Relaxed crystal structures

BaSrTi2O6 (I4mm), relaxed in r2SCAN+rVV10:
{"group": "I4mm", "cell": {"a": 5.565, "c": 7.954}, "sites": [["Ba", "2a", 0, 0, 0], ["Sr", "2a", 0, 0, 0.4959], ["Ti", "4b", 0, 0.5, 0.2438], ["O", "4b", 0, 0.5, 0.0094], ["O", "8c", 0.2491, 0.2491, 0.2573]]}

RaSrTi2O6 (I4mm), relaxed in r2SCAN+rVV10:
{"group": "I4mm", "cell": {"a": 5.595, "c": 8.116}, "sites": [["Ra", "2a", 0, 0, 0], ["Sr", "2a", 0, 0, 0.4915], ["Ti", "4b", 0, 0.5, 0.2409], ["O", "4b", 0, 0.5, 0.0149], ["O", "8c", 0.2482, 0.2482, 0.2597]]}

BaCaTi2O6 (I4mm), relaxed in r2SCAN+rVV10:
{"group": "I4mm", "cell": {"a": 5.514, "c": 8.069}, "sites": [["Ba", "2a", 0, 0, 0], ["Ca", "2a", 0, 0, 0.4622], ["Ti", "4b", 0, 0.5, 0.2429], ["O", "4b", 0, 0.5, 0.0178], ["O", "8c", 0.2446, 0.2446, 0.2689]]}

BaCaZr2O6 (I4mm), relaxed in r2SCAN+rVV10:
{"group": "I4mm", "cell": {"a": 5.852, "c": 8.447}, "sites": [["Ba", "2a", 0, 0, 0], ["Ca", "2a", 0, 0, 0.4434], ["Zr", "4b", 0, 0.5, 0.2536], ["O", "4b", 0, 0.5, 0.0158], ["O", "8c", 0.2406, 0.2406, 0.2796]]}

BaSrZr2O6 (I4mm), relaxed in r2SCAN+rVV10:
{"group": "I4mm", "cell": {"a": 5.891, "c": 8.338}, "sites": [["Ba", "2a", 0, 0, 0], ["Sr", "2a", 0, 0, 0.4917], ["Zr", "4b", 0, 0.5, 0.2508], ["O", "4b", 0, 0.5, 0.003], ["O", "8c", 0.2484, 0.2484, 0.2559]]}

BaCaHf2O6 (I4mm), relaxed in r2SCAN+rVV10:
{"group": "I4mm", "cell": {"a": 5.82, "c": 8.344}, "sites": [["Ba", "2a", 0, 0, 0], ["Ca", "2a", 0, 0, 0.4464], ["Hf", "4b", 0, 0.5, 0.2533], ["O", "4b", 0, 0.5, 0.0122], ["O", "8c", 0.2413, 0.2413, 0.2743]]}
